Relaxed crystal structures

Cd2FeI6 (P-31m), relaxed in r2SCAN+rVV10:
{"group": "P-31m", "cell": {"a": 7.244, "c": 6.846}, "sites": [["Cd", "2c", "1/3", "2/3", 0], ["Fe", "1a", 0, 0, 0], ["I", "6k", 0.3191, 0, 0.2448]]}

MgCr2F12 (P-1), relaxed in r2SCAN+rVV10:
{"group": "P-1", "cell": {"a": 4.826, "b": 5.136, "c": 8.365, "alpha": 74.29, "beta": 89.72, "gamma": 63.16}, "sites": [["Mg", "1a", 0, 0, 0], ["Cr", "2i", 0.266, 0.5094, 0.7357], ["F", "2i", 0.0094, 0.737, 0.8632], ["F", "2i", 0.0075, 0.2718, 0.4399], ["F", "2i", 0.0725, 0.2723, 0.8035], ["F", "2i", 0.4337, 0.7435, 0.7066], ["F", "2i", 0.4532, 0.7402, 0.0703], ["F", "2i", 0.5024, 0.2628, 0.6336]]}

MgCr2F12 (R-3), relaxed in r2SCAN+rVV10:
{"group": "R-3", "cell": {"a": 4.82, "c": 26.281}, "sites": [["Mg", "3a", 0, 0, 0], ["Cr", "6c", 0, 0, 0.2456], ["F", "18f", 0.3553, 0.049, 0.044], ["F", "18f", 0.975, 0.6264, 0.1217]]}

CaCr2F12 (R-3), relaxed in r2SCAN+rVV10:
{"group": "R-3", "cell": {"a": 4.945, "c": 27.43}, "sites": [["Ca", "3a", 0, 0, 0], ["Cr", "6c", 0, 0, 0.2418], ["F", "18f", 0.3787, 0.0383, 0.05], ["F", "18f", 0.9593, 0.6311, 0.1239]]}
